Relaxed structures from a DFT study of S substituting for Si at the coincidence interface of Si-terminated CoSi2(111) with Ta-terminated WC-type TaN(0001)

They can include metastable forms and reference structures, such as a clean host or a free molecule. Learned potentials proposed many of the starting structures, and made any amorphous part.

A periodic cell (Co35N36SSi69Ta48), relaxed in r2SCAN with the first 45 atoms held:
189
Lattice="9.3964 3.255 0 -7.5171 6.51 0 -0.1639 0.9145 26.5371" pbc="T T T"
Si 1.687 0.742 0.128
Si -0.131 4.011 0.103
Si 3.576 4.045 0.129
Si 7.318 3.988 0.099
Si -3.946 4.058 0.101
Si -2.024 7.272 0.135
Si 1.707 7.274 0.096
N 1.868 2.199 21.622
N -0.972 2.737 21.575
N 6.531 3.838 21.599
N 3.727 4.382 21.619
N 0.939 4.903 21.608
N -1.88 5.462 21.583
N -4.708 6.033 21.604
N 5.61 6.568 21.572
N -2.832 8.194 21.626
N 2.803 7.103 21.67
N -0.011 7.632 21.677
N 1.852 9.805 21.669
Ta 0.573 3.221 23.025
Ta 5.259 4.99 23.018
Ta -3.072 6.56 23.031
Ta -2.212 3.837 23.082
Ta 8.086 4.396 23.073
Ta 2.438 5.461 23.113
Ta -0.325 5.97 23.085
Ta -5.94 7.055 23.11
Ta 4.397 7.661 23.074
Ta -1.253 8.77 23.114
Ta 3.425 2.756 23.169
Ta 1.547 8.18 23.328
Si 5.187 3.729 25.204
Si 1.699 3.808 25.207
Si 3.328 7.011 25.234
Si -0.369 7.232 25.238
Si -4.138 7.261 25.209
Si 1.672 10.322 25.232
Si -2.219 3.852 25.54
Co -0.35 2.758 25.626
Co -2.204 6.015 25.647
Co 5.301 6.028 25.629
Co -5.937 5.936 25.697
Co 1.456 6.027 25.702
Co -0.284 9.345 25.703
Co 3.421 2.764 26.134
Si -0.194 1.821 1.572
Si -2.057 5.088 1.58
Si 1.684 5.086 1.588
Si 5.445 5.095 1.576
Si -0.179 8.345 1.589
Si 3.57 8.333 1.584
Si 3.564 1.822 1.791
Co -3.943 3.999 2.346
Co -0.193 3.986 2.346
Co 7.321 4.004 2.344
Co 1.649 0.719 2.381
Co 3.569 4.033 2.382
Co -2.035 7.234 2.387
Co 1.69 7.249 2.351
Si -2.075 2.909 3.148
Si 1.676 2.908 3.157
Si 5.453 2.914 3.158
Si -0.171 6.142 3.161
Si -3.952 6.154 3.157
Si 3.569 6.188 3.155
Si 1.658 9.405 3.16
Si -3.971 3.972 4.666
Si -0.215 3.966 4.666
Si 3.547 3.969 4.69
Si 7.304 3.973 4.665
Si -5.859 7.219 4.684
Si -2.087 7.221 4.692
Si 1.666 7.222 4.672
Co -2.1 2.885 5.445
Co 1.663 2.878 5.445
Co 5.432 2.884 5.448
Co -3.975 6.138 5.443
Co 3.546 6.136 5.447
Co 1.654 9.387 5.448
Co -0.211 6.129 5.452
Si -0.223 1.795 6.201
Si 3.547 1.796 6.205
Si -2.097 5.05 6.215
Si 1.663 5.045 6.215
Si 5.421 5.048 6.229
Si -0.217 8.295 6.222
Si 3.538 8.303 6.201
Si -2.142 2.869 7.739
Si 1.633 2.853 7.734
Si 5.425 2.87 7.736
Si -3.988 6.122 7.733
Si -0.238 6.104 7.75
Si 3.525 6.085 7.739
Si 1.642 9.355 7.738
Co -0.281 1.776 8.514
Co 3.549 1.797 8.511
Co -2.132 5.023 8.53
Co 1.645 5.009 8.524
Co 3.534 8.242 8.508
Co -0.238 8.274 8.534
Co 5.398 5.02 8.56
Si -5.875 7.193 9.121
Si -4 3.921 9.326
Si -0.252 3.94 9.294
Si 3.523 3.936 9.325
Si 7.263 3.927 9.323
Si -2.118 7.19 9.305
Si 1.642 7.176 9.279
Si -0.277 1.757 10.767
Si 3.507 1.755 10.764
Si -2.199 4.979 10.762
Si 1.679 4.962 10.753
Si 5.384 4.997 10.829
Si 3.509 8.234 10.763
Si -0.255 8.316 10.761
Co -5.908 7.171 11.331
Co 1.591 7.138 11.614
Co -0.27 3.99 11.651
Co -2.1 7.134 11.671
Co 7.171 3.826 11.802
Co -3.914 3.866 11.809
Co 3.471 4.007 11.8
S -0.241 6.111 12.044
Si -2.029 2.695 12.214
Si 1.649 2.702 12.233
Si 5.221 2.8 12.2
Si -4.179 6.104 12.231
Si 3.548 6.206 12.199
Si 1.715 9.429 12.239
Ta 5.326 4.947 14.127
Ta -5.948 7.122 14.239
Ta 3.437 2.802 14.325
Ta 8.127 4.379 14.336
Ta 4.411 7.663 14.33
Ta 0.558 3.334 14.418
Ta -2.196 3.903 14.385
Ta 2.471 5.47 14.363
Ta -0.32 6.024 14.371
Ta -3.086 6.615 14.43
Ta 1.575 8.141 14.416
Ta -1.216 8.71 14.381
N 1.867 2.233 15.794
N -0.971 2.765 15.845
N 6.573 3.862 15.776
N 3.757 4.392 15.77
N -4.699 6.033 15.8
N 5.619 6.569 15.777
N 2.823 7.091 15.842
N -2.814 8.217 15.85
N 1.876 9.811 15.799
N 0.92 4.939 15.87
N -1.875 5.497 15.88
N 0.005 7.636 15.879
Ta 5.314 4.936 17.219
Ta -5.961 7.106 17.246
Ta 3.438 2.768 17.256
Ta 0.616 3.303 17.276
Ta -2.208 3.849 17.268
Ta 8.133 4.392 17.257
Ta 2.501 5.476 17.271
Ta -0.32 6.021 17.305
Ta -3.145 6.57 17.282
Ta 4.373 7.648 17.256
Ta 1.562 8.191 17.293
Ta -1.26 8.739 17.277
N 1.872 2.213 18.717
N -0.958 2.754 18.717
N 6.561 3.851 18.706
N 3.747 4.389 18.709
N 0.935 4.93 18.729
N -1.89 5.473 18.728
N -4.717 6.02 18.714
N 5.618 6.558 18.702
N 2.806 7.104 18.737
N -0.006 7.651 18.748
N -2.831 8.197 18.727
N 1.868 9.813 18.73
Ta 5.303 4.928 20.147
Ta 3.43 2.76 20.183
Ta 0.615 3.295 20.163
Ta -2.21 3.842 20.157
Ta 8.122 4.377 20.171
Ta 2.494 5.473 20.187
Ta -0.318 6.014 20.189
Ta -3.147 6.562 20.166
Ta -5.97 7.098 20.181
Ta 4.365 7.649 20.171
Ta 1.552 8.184 20.233
Ta -1.267 8.726 20.189

A periodic cell (Co35N36SSi69Ta48), relaxed in r2SCAN with the first 45 atoms held:
189
Lattice="9.3964 3.255 0 -7.5171 6.51 0 -0.1639 0.9145 26.5371" pbc="T T T"
Si 1.687 0.742 0.128
Si -0.131 4.011 0.103
Si 3.576 4.045 0.129
Si 7.318 3.988 0.099
Si -3.946 4.058 0.101
Si -2.024 7.272 0.135
Si 1.707 7.274 0.096
N 1.868 2.199 21.622
N -0.972 2.737 21.575
N 6.531 3.838 21.599
N 3.727 4.382 21.619
N 0.939 4.903 21.608
N -1.88 5.462 21.583
N -4.708 6.033 21.604
N 5.61 6.568 21.572
N -2.832 8.194 21.626
N 2.803 7.103 21.67
N -0.011 7.632 21.677
N 1.852 9.805 21.669
Ta 0.573 3.221 23.025
Ta 5.259 4.99 23.018
Ta -3.072 6.56 23.031
Ta -2.212 3.837 23.082
Ta 8.086 4.396 23.073
Ta 2.438 5.461 23.113
Ta -0.325 5.97 23.085
Ta -5.94 7.055 23.11
Ta 4.397 7.661 23.074
Ta -1.253 8.77 23.114
Ta 3.425 2.756 23.169
Ta 1.547 8.18 23.328
Si 5.187 3.729 25.204
Si 1.699 3.808 25.207
Si 3.328 7.011 25.234
Si -0.369 7.232 25.238
Si -4.138 7.261 25.209
Si 1.672 10.322 25.232
Si -2.219 3.852 25.54
Co -0.35 2.758 25.626
Co -2.204 6.015 25.647
Co 5.301 6.028 25.629
Co -5.937 5.936 25.697
Co 1.456 6.027 25.702
Co -0.284 9.345 25.703
Co 3.421 2.764 26.134
Si -0.178 1.843 1.572
Si -5.809 5.1 1.583
Si -2.04 5.109 1.579
Si 1.699 5.11 1.586
Si 5.459 5.119 1.573
Si -0.163 8.369 1.586
Si 3.588 1.855 1.79
Co -3.922 4.026 2.343
Co -0.174 4.013 2.346
Co 7.338 4.032 2.342
Co 1.709 7.277 2.349
Co 1.674 0.748 2.377
Co 3.586 4.063 2.381
Co -2.014 7.261 2.384
Si -2.053 2.941 3.151
Si 1.699 2.94 3.156
Si 5.473 2.948 3.154
Si -3.926 6.187 3.152
Si -0.147 6.173 3.154
Si 3.593 6.221 3.152
Si 1.68 9.439 3.151
Si 1.704 0.773 4.681
Si -3.927 4.033 4.659
Si -0.174 4.024 4.665
Si 3.584 4.03 4.685
Si 7.338 4.037 4.662
Si -2.044 7.287 4.687
Si 1.706 7.278 4.668
Co 1.706 2.942 5.445
Co -2.058 2.952 5.45
Co 5.464 2.95 5.44
Co -3.921 6.208 5.438
Co -0.17 6.19 5.446
Co 3.594 6.197 5.439
Co 1.696 9.454 5.435
Si -0.178 1.862 6.195
Si 3.587 1.865 6.224
Si -2.049 5.116 6.231
Si 1.713 5.113 6.209
Si 5.47 5.113 6.234
Si -0.178 8.368 6.199
Si 3.588 8.373 6.154
Si -2.074 2.965 7.737
Si 1.705 2.957 7.737
Si 5.452 2.959 7.724
Si -3.896 6.227 7.718
Si -0.177 6.194 7.734
Si 3.607 6.165 7.727
Si 1.702 9.459 7.717
Co 3.653 8.344 8.432
Co -0.207 1.891 8.507
Co 1.718 5.118 8.522
Co -0.21 8.367 8.499
Co 3.596 1.886 8.553
Co -2.051 5.126 8.572
Co 5.471 5.098 8.578
Si -5.824 7.272 9.142
Si 1.729 7.31 9.149
Si -3.877 3.999 9.312
Si 3.572 4.041 9.343
Si 7.351 4.015 9.298
Si -0.163 4.081 9.317
Si -2.087 7.277 9.322
Si -0.183 1.993 10.71
Si 3.759 8.307 10.652
Si -0.33 8.371 10.717
Si 3.506 1.828 10.8
Si -2.055 5.134 10.845
Si 5.468 5.092 10.841
Si 1.717 5.205 10.77
Co -5.96 7.206 11.387
Co 1.762 7.547 11.377
Co -3.819 3.919 11.832
Co 7.315 3.892 11.768
Co 3.506 4.123 11.796
Co -0.144 4.187 11.766
Co -2.167 7.234 11.883
Si 0.01 6.463 12.102
Si -1.914 2.781 12.229
Si 1.702 2.806 12.248
Si 5.306 2.955 12.172
Si 3.541 6.353 12.181
Si -4.192 6.146 12.277
S 1.753 9.598 12.471
Ta 5.324 4.934 14.146
Ta 3.446 2.779 14.303
Ta 2.464 5.433 14.342
Ta -5.955 7.121 14.257
Ta 0.533 3.316 14.411
Ta -2.222 3.899 14.415
Ta 8.111 4.376 14.356
Ta -0.383 5.972 14.44
Ta 4.403 7.653 14.352
Ta 1.557 8.085 14.355
Ta -1.221 8.686 14.359
Ta -3.094 6.58 14.461
N 1.866 2.217 15.787
N -0.988 2.741 15.849
N 6.552 3.843 15.78
N 3.745 4.383 15.757
N -4.718 6.024 15.816
N 5.604 6.555 15.798
N 2.809 7.072 15.816
N -2.816 8.2 15.848
N 1.867 9.791 15.789
N 0.917 4.908 15.875
N -1.913 5.474 15.918
N 0.003 7.625 15.862
Ta 5.302 4.923 17.224
Ta -5.972 7.093 17.25
Ta 3.43 2.756 17.252
Ta 0.608 3.287 17.279
Ta -2.22 3.832 17.287
Ta 8.123 4.374 17.262
Ta 2.491 5.462 17.266
Ta -0.327 6.007 17.309
Ta -3.157 6.561 17.299
Ta 4.359 7.636 17.261
Ta 1.554 8.176 17.28
Ta -1.266 8.727 17.274
N 1.867 2.205 18.715
N -0.963 2.743 18.721
N 6.554 3.84 18.707
N 3.74 4.38 18.707
N 0.929 4.921 18.729
N -1.895 5.466 18.735
N -4.726 6.011 18.719
N 5.609 6.548 18.706
N 2.798 7.095 18.733
N -0.01 7.642 18.744
N -2.837 8.192 18.727
N 1.861 9.801 18.727
Ta 5.299 4.923 20.149
Ta 3.426 2.756 20.183
Ta 0.612 3.29 20.164
Ta -2.213 3.837 20.163
Ta 8.119 4.371 20.172
Ta 2.49 5.469 20.186
Ta -0.321 6.009 20.191
Ta -3.15 6.558 20.171
Ta -5.974 7.093 20.183
Ta 4.36 7.644 20.174
Ta 1.548 8.179 20.232
Ta -1.27 8.721 20.189

A periodic cell (Co35N36SSi69Ta48), relaxed in r2SCAN with the first 45 atoms held:
189
Lattice="9.3964 3.255 0 -7.5171 6.51 0 -0.1639 0.9145 26.5371" pbc="T T T"
Si 1.687 0.742 0.128
Si -0.131 4.011 0.103
Si 3.576 4.045 0.129
Si 7.318 3.988 0.099
Si -3.946 4.058 0.101
Si -2.024 7.272 0.135
Si 1.707 7.274 0.096
N 1.868 2.199 21.622
N -0.972 2.737 21.575
N 6.531 3.838 21.599
N 3.727 4.382 21.619
N 0.939 4.903 21.608
N -1.88 5.462 21.583
N -4.708 6.033 21.604
N 5.61 6.568 21.572
N -2.832 8.194 21.626
N 2.803 7.103 21.67
N -0.011 7.632 21.677
N 1.852 9.805 21.669
Ta 0.573 3.221 23.025
Ta 5.259 4.99 23.018
Ta -3.072 6.56 23.031
Ta -2.212 3.837 23.082
Ta 8.086 4.396 23.073
Ta 2.438 5.461 23.113
Ta -0.325 5.97 23.085
Ta -5.94 7.055 23.11
Ta 4.397 7.661 23.074
Ta -1.253 8.77 23.114
Ta 3.425 2.756 23.169
Ta 1.547 8.18 23.328
Si 5.187 3.729 25.204
Si 1.699 3.808 25.207
Si 3.328 7.011 25.234
Si -0.369 7.232 25.238
Si -4.138 7.261 25.209
Si 1.672 10.322 25.232
Si -2.219 3.852 25.54
Co -0.35 2.758 25.626
Co -2.204 6.015 25.647
Co 5.301 6.028 25.629
Co -5.937 5.936 25.697
Co 1.456 6.027 25.702
Co -0.284 9.345 25.703
Co 3.421 2.764 26.134
Si -0.171 1.833 1.572
Si -5.802 5.09 1.583
Si -2.031 5.1 1.579
Si 1.707 5.099 1.587
Si 5.467 5.106 1.573
Si -0.156 8.359 1.587
Si 3.598 1.839 1.789
Co -3.913 4.012 2.342
Co -0.165 4.001 2.347
Co 7.348 4.019 2.344
Co 1.718 7.265 2.349
Co 1.68 0.735 2.377
Co 3.595 4.047 2.381
Co -2.003 7.249 2.387
Si -3.917 6.171 3.144
Si 3.604 6.205 3.146
Si -2.041 2.925 3.15
Si 1.709 2.923 3.155
Si 5.486 2.933 3.159
Si -0.136 6.159 3.156
Si 1.69 9.423 3.155
Si -3.906 4.001 4.66
Si -0.155 3.998 4.668
Si 3.605 3.997 4.687
Si 7.362 4.008 4.664
Si -5.8 7.249 4.681
Si -2.02 7.263 4.691
Si 1.727 7.251 4.668
Co -2.033 2.917 5.448
Co 1.723 2.905 5.442
Co -3.901 6.176 5.423
Co -0.144 6.167 5.448
Co 3.615 6.164 5.432
Co 1.71 9.419 5.444
Co 5.495 2.926 5.451
Si -0.157 1.824 6.211
Si 3.615 1.831 6.201
Si -2.025 5.085 6.21
Si 1.734 5.077 6.2
Si 5.495 5.088 6.239
Si -0.155 8.334 6.231
Si 3.611 8.341 6.153
Si -2.033 2.911 7.745
Si 1.727 2.896 7.732
Si 5.515 2.937 7.74
Si 3.623 6.135 7.718
Si -3.871 6.186 7.71
Si -0.143 6.152 7.742
Si 1.725 9.399 7.735
Co 3.661 8.306 8.425
Co -0.173 1.804 8.533
Co 3.65 1.854 8.505
Co -2.019 5.075 8.522
Co 1.747 5.059 8.502
Co 5.494 5.093 8.585
Co -0.166 8.318 8.555
Si -5.761 7.233 9.16
Si 1.755 7.241 9.211
Si -3.87 4.005 9.336
Si -0.134 3.982 9.287
Si 3.615 4.003 9.319
Si 7.359 3.969 9.334
Si -2.036 7.224 9.352
Si 3.618 8.307 10.622
Si 3.611 1.851 10.735
Si 1.764 5.072 10.749
Si -0.132 1.792 10.774
Si -1.965 5.051 10.767
Si 5.501 5.091 10.845
Si -0.157 8.317 10.803
Co -5.731 7.191 11.41
Co 1.836 7.305 11.512
Co -0.112 4.002 11.651
Co 7.251 3.88 11.788
Co -3.774 4.002 11.849
Co 3.568 4.08 11.792
Co -1.988 7.16 11.812
Si 0.049 6.235 12.065
Si -1.897 2.755 12.231
Si 1.757 2.776 12.244
Si 5.311 2.864 12.182
Si 3.673 6.256 12.153
Si 1.783 9.502 12.238
S -4.332 6.031 12.534
Ta 5.319 4.934 14.137
Ta 3.433 2.809 14.321
Ta 8.12 4.363 14.345
Ta 2.442 5.465 14.3
Ta -5.961 7.122 14.257
Ta 0.532 3.321 14.396
Ta -2.232 3.889 14.42
Ta -0.396 6.005 14.446
Ta -3.09 6.605 14.449
Ta 4.371 7.638 14.357
Ta 1.537 8.114 14.372
Ta -1.224 8.683 14.375
N 1.857 2.23 15.786
N -0.986 2.752 15.845
N 6.554 3.851 15.774
N 3.739 4.396 15.753
N -4.723 6.026 15.813
N 5.604 6.558 15.802
N 2.798 7.078 15.819
N 1.866 9.797 15.792
N 0.909 4.92 15.858
N -1.926 5.484 15.916
N -0.01 7.634 15.88
N -2.828 8.206 15.854
Ta 5.298 4.929 17.222
Ta -5.976 7.1 17.249
Ta 3.423 2.764 17.253
Ta 0.603 3.296 17.274
Ta -2.223 3.839 17.284
Ta 8.121 4.382 17.258
Ta 2.486 5.469 17.258
Ta -0.333 6.013 17.31
Ta -3.162 6.567 17.299
Ta 4.355 7.64 17.262
Ta 1.549 8.183 17.285
Ta -1.272 8.733 17.28
N 1.863 2.21 18.715
N -0.965 2.748 18.719
N 6.552 3.846 18.706
N 3.736 4.385 18.705
N 0.926 4.926 18.726
N -1.899 5.469 18.736
N -4.73 6.015 18.718
N 5.607 6.552 18.707
N 2.795 7.098 18.733
N -0.013 7.646 18.747
N -2.841 8.195 18.73
N 1.858 9.805 18.728
Ta 5.297 4.925 20.148
Ta 3.424 2.758 20.183
Ta 0.61 3.293 20.163
Ta -2.215 3.839 20.162
Ta 8.117 4.374 20.172
Ta 2.489 5.471 20.184
Ta -0.322 6.011 20.191
Ta -3.152 6.56 20.171
Ta -5.976 7.096 20.182
Ta 4.358 7.646 20.173
Ta 1.547 8.181 20.232
Ta -1.272 8.723 20.19

A periodic cell (Co35N36SSi69Ta48), relaxed in r2SCAN with the first 45 atoms held:
189
Lattice="9.3964 3.255 0 -7.5171 6.51 0 -0.1639 0.9145 26.5371" pbc="T T T"
Si 1.687 0.742 0.128
Si -0.131 4.011 0.103
Si 3.576 4.045 0.129
Si 7.318 3.988 0.099
Si -3.946 4.058 0.101
Si -2.024 7.272 0.135
Si 1.707 7.274 0.096
N 1.868 2.199 21.622
N -0.972 2.737 21.575
N 6.531 3.838 21.599
N 3.727 4.382 21.619
N 0.939 4.903 21.608
N -1.88 5.462 21.583
N -4.708 6.033 21.604
N 5.61 6.568 21.572
N -2.832 8.194 21.626
N 2.803 7.103 21.67
N -0.011 7.632 21.677
N 1.852 9.805 21.669
Ta 0.573 3.221 23.025
Ta 5.259 4.99 23.018
Ta -3.072 6.56 23.031
Ta -2.212 3.837 23.082
Ta 8.086 4.396 23.073
Ta 2.438 5.461 23.113
Ta -0.325 5.97 23.085
Ta -5.94 7.055 23.11
Ta 4.397 7.661 23.074
Ta -1.253 8.77 23.114
Ta 3.425 2.756 23.169
Ta 1.547 8.18 23.328
Si 5.187 3.729 25.204
Si 1.699 3.808 25.207
Si 3.328 7.011 25.234
Si -0.369 7.232 25.238
Si -4.138 7.261 25.209
Si 1.672 10.322 25.232
Si -2.219 3.852 25.54
Co -0.35 2.758 25.626
Co -2.204 6.015 25.647
Co 5.301 6.028 25.629
Co -5.937 5.936 25.697
Co 1.456 6.027 25.702
Co -0.284 9.345 25.703
Co 3.421 2.764 26.134
Si -0.17 1.821 1.571
Si -5.802 5.077 1.583
Si -2.031 5.087 1.578
Si 1.707 5.086 1.586
Si 5.47 5.094 1.573
Si -0.155 8.346 1.587
Si 3.599 1.821 1.79
Co -3.912 3.999 2.342
Co -0.165 3.986 2.347
Co 7.35 4.005 2.342
Co 1.718 7.249 2.349
Co 1.681 0.719 2.379
Co 3.598 4.032 2.379
Co -2.002 7.234 2.386
Si 3.606 6.189 3.145
Si -2.041 2.909 3.151
Si 1.711 2.907 3.151
Si 5.488 2.916 3.156
Si -0.135 6.141 3.156
Si -3.915 6.153 3.151
Si 1.692 9.405 3.153
Si -3.905 3.974 4.659
Si -0.156 3.966 4.667
Si 3.614 3.969 4.685
Si 7.366 3.974 4.661
Si -5.791 7.214 4.682
Si -2.019 7.227 4.69
Si 1.729 7.219 4.668
Co -2.041 2.885 5.449
Co 1.731 2.873 5.435
Co 5.501 2.887 5.446
Co -3.896 6.138 5.436
Co -0.147 6.132 5.448
Co 3.62 6.138 5.43
Co 1.72 9.383 5.44
Si -0.155 1.793 6.177
Si 3.619 1.794 6.201
Si -2.02 5.045 6.228
Si 1.738 5.046 6.18
Si 5.489 5.048 6.239
Si -0.147 8.296 6.229
Si 3.617 8.306 6.186
Si 1.736 2.848 7.721
Si -2.063 2.863 7.747
Si 5.52 2.867 7.726
Si -3.86 6.122 7.724
Si -0.14 6.106 7.741
Si 3.639 6.113 7.721
Si 1.74 9.342 7.728
Co -0.195 1.752 8.472
Co 3.666 1.781 8.507
Co 1.762 5.033 8.464
Co 3.676 8.274 8.483
Co -2.014 5.016 8.559
Co 5.471 5.009 8.588
Co -0.146 8.269 8.555
Si -5.782 7.21 9.15
Si 1.779 7.215 9.233
Si -3.871 3.927 9.348
Si -0.109 3.927 9.25
Si 3.587 3.923 9.318
Si 7.341 3.906 9.322
Si -1.989 7.161 9.337
Si -0.234 1.711 10.693
Si 3.69 1.675 10.715
Si 1.774 5.098 10.69
Si 3.69 8.318 10.729
Si -1.982 4.982 10.827
Si 5.461 4.976 10.846
Si -0.142 8.25 10.816
Co -5.789 7.279 11.395
Co -0.067 3.933 11.55
Co 1.864 7.289 11.539
Co -3.776 3.843 11.811
Co 7.211 3.808 11.823
Co 3.441 3.942 11.815
Co -1.982 7.074 11.861
Si 0.092 6.141 12.08
Si -1.857 2.704 12.222
Si 5.267 2.804 12.201
Si 3.669 6.16 12.15
Si 1.812 9.487 12.239
Si -4.08 6.064 12.253
S 1.79 2.614 12.486
Ta 5.305 4.939 14.138
Ta 8.122 4.362 14.347
Ta 2.433 5.488 14.318
Ta -5.938 7.124 14.25
Ta 4.381 7.664 14.312
Ta 3.456 2.818 14.35
Ta 0.523 3.341 14.39
Ta -2.239 3.895 14.396
Ta 1.535 8.134 14.382
Ta -1.219 8.698 14.387
Ta -0.392 6.019 14.459
Ta -3.095 6.607 14.46
N 1.855 2.234 15.79
N -0.984 2.763 15.834
N 6.559 3.864 15.779
N 3.736 4.412 15.768
N -4.723 6.029 15.806
N 5.597 6.57 15.779
N 2.794 7.091 15.821
N 1.869 9.803 15.793
N 0.909 4.926 15.865
N -1.926 5.486 15.915
N -0.013 7.641 15.889
N -2.831 8.225 15.859
Ta 5.299 4.939 17.221
Ta -5.976 7.106 17.248
Ta 3.423 2.773 17.262
Ta 0.602 3.302 17.273
Ta -2.224 3.845 17.278
Ta 8.121 4.389 17.257
Ta 2.485 5.476 17.263
Ta -0.336 6.019 17.314
Ta -3.164 6.572 17.298
Ta 4.354 7.646 17.251
Ta 1.549 8.189 17.289
Ta -1.273 8.742 17.285
N 1.861 2.214 18.715
N -0.966 2.753 18.717
N 6.552 3.852 18.707
N 3.736 4.392 18.709
N 0.925 4.929 18.728
N -1.901 5.473 18.735
N -4.73 6.018 18.716
N 5.606 6.558 18.703
N 2.796 7.103 18.733
N -2.842 8.199 18.733
N 1.858 9.811 18.729
N -0.014 7.65 18.75
Ta 5.298 4.929 20.148
Ta 3.424 2.761 20.185
Ta 0.61 3.295 20.163
Ta -2.216 3.841 20.16
Ta 8.117 4.377 20.171
Ta 2.488 5.474 20.186
Ta -0.323 6.013 20.192
Ta -3.153 6.562 20.171
Ta -5.975 7.098 20.182
Ta 4.358 7.649 20.171
Ta 1.547 8.184 20.233
Ta -1.272 8.726 20.192

A periodic cell (Co35N36SSi69Ta48), relaxed in r2SCAN with the first 45 atoms held:
189
Lattice="9.3964 3.255 0 -7.5171 6.51 0 -0.1639 0.9145 26.5371" pbc="T T T"
Si 1.687 0.742 0.128
Si -0.131 4.011 0.103
Si 3.576 4.045 0.129
Si 7.318 3.988 0.099
Si -3.946 4.058 0.101
Si -2.024 7.272 0.135
Si 1.707 7.274 0.096
N 1.868 2.199 21.622
N -0.972 2.737 21.575
N 6.531 3.838 21.599
N 3.727 4.382 21.619
N 0.939 4.903 21.608
N -1.88 5.462 21.583
N -4.708 6.033 21.604
N 5.61 6.568 21.572
N -2.832 8.194 21.626
N 2.803 7.103 21.67
N -0.011 7.632 21.677
N 1.852 9.805 21.669
Ta 0.573 3.221 23.025
Ta 5.259 4.99 23.018
Ta -3.072 6.56 23.031
Ta -2.212 3.837 23.082
Ta 8.086 4.396 23.073
Ta 2.438 5.461 23.113
Ta -0.325 5.97 23.085
Ta -5.94 7.055 23.11
Ta 4.397 7.661 23.074
Ta -1.253 8.77 23.114
Ta 3.425 2.756 23.169
Ta 1.547 8.18 23.328
Si 5.187 3.729 25.204
Si 1.699 3.808 25.207
Si 3.328 7.011 25.234
Si -0.369 7.232 25.238
Si -4.138 7.261 25.209
Si 1.672 10.322 25.232
Si -2.219 3.852 25.54
Co -0.35 2.758 25.626
Co -2.204 6.015 25.647
Co 5.301 6.028 25.629
Co -5.937 5.936 25.697
Co 1.456 6.027 25.702
Co -0.284 9.345 25.703
Co 3.421 2.764 26.134
Si -0.167 1.841 1.573
Si -5.801 5.098 1.583
Si -2.03 5.106 1.579
Si 1.71 5.107 1.586
Si 5.47 5.114 1.573
Si -0.154 8.365 1.587
Si 3.601 1.848 1.79
Co -3.912 4.022 2.341
Co -0.161 4.011 2.347
Co 7.352 4.027 2.343
Co 1.684 0.744 2.377
Co 3.6 4.057 2.381
Co -2.001 7.256 2.387
Co 1.72 7.273 2.35
Si -2.038 2.936 3.143
Si 3.605 6.215 3.148
Si 1.714 2.934 3.156
Si 5.491 2.941 3.157
Si -3.914 6.18 3.15
Si -0.133 6.169 3.161
Si 1.694 9.432 3.159
Si -3.909 4.022 4.658
Si -0.146 4.021 4.667
Si 3.616 4.016 4.686
Si 7.37 4.023 4.662
Si -5.792 7.268 4.68
Si -2.017 7.273 4.691
Si 1.73 7.271 4.67
Co -2.031 2.944 5.434
Co 1.737 2.929 5.443
Co 5.505 2.933 5.446
Co -3.903 6.193 5.434
Co 3.614 6.185 5.434
Co 1.724 9.437 5.45
Co -0.14 6.189 5.458
Si -0.153 1.851 6.178
Si 3.623 1.851 6.211
Si -2.02 5.108 6.216
Si 1.737 5.1 6.212
Si 5.498 5.105 6.213
Si -0.141 8.357 6.244
Si 3.617 8.355 6.183
Si 1.748 2.928 7.73
Si 5.527 2.942 7.73
Si -2.042 2.958 7.73
Si -3.866 6.212 7.716
Si 3.615 6.157 7.722
Si 1.754 9.421 7.74
Si -0.129 6.198 7.754
Co -0.173 1.861 8.477
Co 3.667 1.871 8.529
Co -2.017 5.131 8.537
Co 1.74 5.086 8.522
Co 5.489 5.097 8.534
Co 3.69 8.314 8.477
Co -0.131 8.367 8.579
Si -5.768 7.264 9.117
Si 1.779 7.269 9.247
Si -3.841 3.994 9.338
Si -0.149 4.022 9.295
Si 3.603 4.013 9.313
Si 7.373 4.027 9.306
Si -1.998 7.292 9.342
Si -0.083 1.815 10.68
Si 3.707 8.32 10.72
Si 3.636 1.831 10.786
Si 1.75 5.079 10.779
Si 5.453 5.053 10.766
Si -2.008 5.181 10.77
Si -0.11 8.382 10.839
Co -5.768 7.245 11.338
Co 1.872 7.309 11.546
Co -0.188 4.014 11.668
Co 7.316 4.014 11.739
Co -3.678 3.875 11.838
Co 3.56 4.049 11.782
Co -2.012 7.222 11.894
Si 0.06 6.278 12.091
Si 1.731 2.784 12.23
Si 5.375 2.943 12.185
Si -4.083 6.127 12.239
Si 3.718 6.232 12.162
Si 1.832 9.522 12.235
S -1.82 2.796 12.333
Ta 5.274 4.912 14.192
Ta 3.44 2.787 14.301
Ta 8.122 4.361 14.334
Ta 2.438 5.471 14.298
Ta -5.941 7.124 14.254
Ta 4.381 7.654 14.327
Ta 0.558 3.326 14.407
Ta -2.252 3.859 14.4
Ta 1.536 8.125 14.369
Ta -1.219 8.679 14.384
Ta -0.389 5.984 14.451
Ta -3.095 6.567 14.465
N 1.861 2.226 15.787
N -0.984 2.745 15.841
N 6.549 3.844 15.785
N 3.735 4.388 15.756
N -4.724 6.019 15.815
N 5.591 6.56 15.8
N 2.796 7.079 15.811
N -2.826 8.198 15.85
N 1.861 9.8 15.784
N 0.915 4.917 15.869
N -1.922 5.457 15.917
N -0.013 7.624 15.882
Ta 5.297 4.926 17.226
Ta -5.977 7.096 17.246
Ta 3.425 2.759 17.252
Ta 0.604 3.291 17.276
Ta -2.225 3.832 17.286
Ta 8.119 4.378 17.257
Ta 2.486 5.466 17.259
Ta -0.334 6.007 17.311
Ta -3.164 6.56 17.298
Ta 4.351 7.638 17.257
Ta 1.547 8.18 17.284
Ta -1.273 8.728 17.281
N 1.863 2.206 18.715
N -0.965 2.744 18.719
N 6.551 3.842 18.708
N 3.735 4.382 18.707
N 0.926 4.923 18.728
N -1.9 5.465 18.736
N -4.731 6.012 18.718
N 5.604 6.551 18.707
N 2.794 7.096 18.732
N -0.014 7.642 18.748
N -2.842 8.192 18.73
N 1.858 9.803 18.727
Ta 5.297 4.924 20.149
Ta 3.424 2.756 20.183
Ta 0.61 3.291 20.163
Ta -2.216 3.837 20.162
Ta 8.117 4.372 20.171
Ta 2.488 5.47 20.184
Ta -0.323 6.01 20.191
Ta -3.153 6.558 20.17
Ta -5.976 7.094 20.182
Ta 4.358 7.645 20.173
Ta 1.547 8.18 20.232
Ta -1.272 8.722 20.19
